Relaxed surfaces of Ta2Ti2C3 (R-3m)

Miller indices refer to the conventional cell with roughly a = 3.1 Å, c = 29.9 Å. A slab's termination, or an adsorbate's site, needn't be the most stable one. Unless it was free, the lattice is the bulk crystal's, which may come from another functional.

A (10-17) slab (15 C, 10 Ta and 10 Ti atoms), relaxed in r2SCAN:
35
Lattice="3.1015 0 0 -1.5507 11.6809 0 0 0 24.5169" pbc="T T F"
C 0 11.64 7.523
Ta 1.551 10.222 7.557
C 1.551 3.065 7.717
Ti 0 1.594 7.752
C 1.551 6.143 7.805
Ti 0 4.539 7.924
Ta 0 7.555 8.018
C 0 1.419 9.839
Ta -0.001 11.603 9.753
Ti 1.55 2.983 9.943
C 0 4.493 9.994
Ti 1.551 5.977 10.138
C 0 7.559 10.125
Ta 1.552 9.069 10.239
Ta -0.001 1.347 12.005
C 1.55 2.839 12.117
Ti 0 4.404 12.178
C 1.551 5.916 12.258
Ti 0 7.429 12.339
C 1.551 8.994 12.4
Ta 0.001 10.486 12.512
Ta 1.55 2.764 14.278
C 0 4.274 14.392
Ti 1.55 5.856 14.379
C 0 7.34 14.523
Ti 1.551 8.85 14.574
C 0 10.413 14.678
Ta 0.001 0.23 14.764
Ta 0 4.278 16.499
Ti 0 7.294 16.593
C 1.55 5.69 16.712
C 1.551 8.768 16.8
Ti 0 10.239 16.765
C 0 0.193 16.994
Ta 1.551 1.611 16.959

A (1 0 -1 10) slab (18 C, 12 Ta and 12 Ti atoms), relaxed in r2SCAN:
42
Lattice="3.1015 0 0 0 13.3164 0 0 0 25.8557" pbc="T T F"
C 1.551 1.324 7.563
Ta 0 2.712 7.576
C 1.551 11.551 7.941
Ti 0 13.015 7.924
Ti 0 10.086 8.227
C 1.551 8.437 8.265
Ta 0 7.026 8.527
Ta 1.551 4.599 9.405
C 0 3.065 9.579
Ti 1.551 1.502 9.864
C 0 0.014 9.961
Ti 1.551 11.829 10.156
C 0 10.27 10.313
Ta 1.551 8.78 10.473
Ta 0 6.381 11.401
C 1.551 4.882 11.534
Ti 0 3.321 11.773
C 1.551 1.814 11.943
Ti 0 0.303 12.126
C 1.551 12.064 12.32
Ta 0 10.572 12.453
Ta 1.551 8.162 13.403
C 0 6.67 13.535
Ti 1.551 5.114 13.73
C 0 3.604 13.913
Ti 1.551 2.097 14.083
C 0 0.536 14.322
Ta 1.551 12.353 14.455
Ta 0 9.954 15.382
C 1.551 8.465 15.543
Ti 0 6.905 15.7
C 1.551 5.403 15.895
Ti 0 3.916 15.991
C 1.551 2.353 16.276
Ta 0 0.819 16.451
Ta 1.551 11.708 17.328
Ti 1.551 8.648 17.628
C 0 10.297 17.591
Ti 1.551 5.719 17.932
C 0 7.183 17.915
Ta 1.551 2.706 18.28
C 0 4.094 18.293

A (1 0 -1 13) slab (18 C, 12 Ta and 12 Ti atoms), relaxed in r2SCAN:
42
Lattice="3.1015 0 0 -1.5507 15.2524 0 0 0 25.7723" pbc="T T F"
Ta 0 2.289 7.579
C 1.551 0.931 7.76
Ti 1.551 14.646 8.336
C 0 13.215 8.549
Ti 1.551 11.805 9.014
Ta 1.551 4.443 9.239
C 0 10.194 9.256
C 0 3.011 9.509
Ta 1.551 8.835 9.699
Ti 1.551 1.452 10.013
C -1.551 15.25 10.319
Ti 0 13.792 10.705
Ta 0 6.528 10.881
C 1.551 12.272 11.066
C 1.551 5.053 11.209
Ta 0 10.814 11.407
Ti 0 3.514 11.694
C 1.551 2.047 12.036
Ti 0 0.563 12.409
Ta 1.551 8.56 12.619
C 0 14.308 12.823
C 0 7.093 12.949
Ta 1.551 12.841 13.153
Ti 1.551 5.586 13.364
C 0 4.102 13.736
Ti 1.551 2.635 14.078
Ta 0 10.587 14.366
C 0 1.096 14.563
C 1.551 9.13 14.706
Ta 0 14.873 14.891
Ti 0 7.609 15.067
C 1.551 6.151 15.453
Ti 0 4.697 15.759
Ta 1.551 12.566 16.074
C 1.551 3.138 16.263
Ta 0 1.706 16.533
C 0 11.208 16.517
Ti 1.551 9.596 16.758
C 0 8.187 17.224
Ti 1.551 6.755 17.437
C 0 5.218 18.013
Ta 1.551 3.86 18.194

A (1 0 -1 16) slab (21 C, 14 Ta and 14 Ti atoms), relaxed in r2SCAN:
49
Lattice="3.1015 0 0 0 17.3889 0 0 0 27.1057" pbc="T T F"
Ta 0 1.996 7.608
C 1.551 0.657 7.911
Ti 0 16.581 8.637
Ta 1.551 4.248 9.019
C 1.551 15.179 8.991
C 0 2.885 9.477
Ti 0 13.826 9.593
C 1.551 12.253 9.992
Ti 1.551 1.401 10.108
Ta 0 6.524 10.54
Ta 0 10.945 10.567
C 0 17.376 10.555
C 1.551 5.143 10.926
Ti 1.551 15.97 11.08
Ti 0 3.622 11.567
C 0 14.497 11.59
Ta 1.551 8.769 11.974
C 1.551 2.205 12.067
Ta 1.551 13.084 12.071
C 0 7.334 12.437
Ti 0 0.773 12.572
Ti 1.551 5.85 13.074
C 1.551 16.7 13.138
Ta 0 10.964 13.497
C 0 4.425 13.553
Ta 0 15.276 13.609
Ti 1.551 3.001 14.032
C 1.551 9.54 13.968
Ti 0 8.078 14.533
C 0 1.517 14.669
C 1.551 6.646 15.038
Ta 1.551 13.156 15.035
Ta 1.551 0.082 15.132
Ti 0 5.229 15.539
C 0 11.743 15.516
Ti 1.551 10.27 16.025
C 1.551 3.708 16.18
Ta 0 15.295 16.539
Ta 0 2.326 16.566
C 0 8.864 16.551
Ti 1.551 7.45 16.998
C 1.551 13.987 17.114
Ti 0 12.413 17.513
C 0 5.966 17.629
Ta 1.551 4.603 18.087
C 1.551 11.061 18.115
Ti 0 9.659 18.468
C 1.551 8.194 19.195
Ta 0 6.855 19.498

A (0001) slab (6 C, 4 Ta and 4 Ti atoms), relaxed in r2SCAN:
14
Lattice="3.1015 0 0 -1.5507 2.686 0 0 0 32.1805" pbc="T T F"
Ta 0 0 7.521
C 0 1.791 8.631
Ti 1.551 0.895 9.971
C 0 0 11.171
Ti 0 1.791 12.361
C 1.551 0.895 13.69
Ta 0 0 14.864
Ta 0 1.791 17.317
C 1.551 0.895 18.491
Ti 0 0 19.819
C 0 1.791 21.01
Ti 1.551 0.895 22.209
C 0 0 23.55
Ta 0 1.791 24.66

A (10-14) slab (15 C, 10 Ta and 10 Ti atoms), relaxed in r2SCAN:
35
Lattice="3.1015 0 0 0 10.4877 0 0 0 27.5122" pbc="T T F"
Ta 0 3.534 7.662
C 1.551 4.861 7.827
Ti 0 6.348 8.455
C 1.551 7.754 8.732
Ti 0 9.127 9.255
C 1.551 0.177 9.473
Ta 0 1.551 9.876
Ta 1.551 4.255 10.026
C 0 5.704 10.462
Ti 1.551 7.184 10.889
C 0 8.652 11.265
Ti 1.551 10.075 11.69
C 0 1.142 11.983
Ta 1.551 2.568 12.437
Ta 0 5.158 12.538
C 1.551 6.594 12.981
Ti 0 8.11 13.365
C 1.551 9.57 13.756
Ti 0 0.544 14.148
C 1.551 2.06 14.531
Ta 0 3.496 14.975
Ta 1.551 6.086 15.075
C 0 7.512 15.529
Ti 1.551 9.066 15.822
C 0 0.001 16.247
Ti 1.551 1.469 16.623
C 0 2.949 17.05
Ta 1.551 4.399 17.486
Ta 0 7.102 17.636
C 1.551 8.477 18.04
Ti 0 10.014 18.257
C 1.551 0.899 18.78
Ti 0 2.306 19.057
C 1.551 3.793 19.685
Ta 0 5.119 19.851
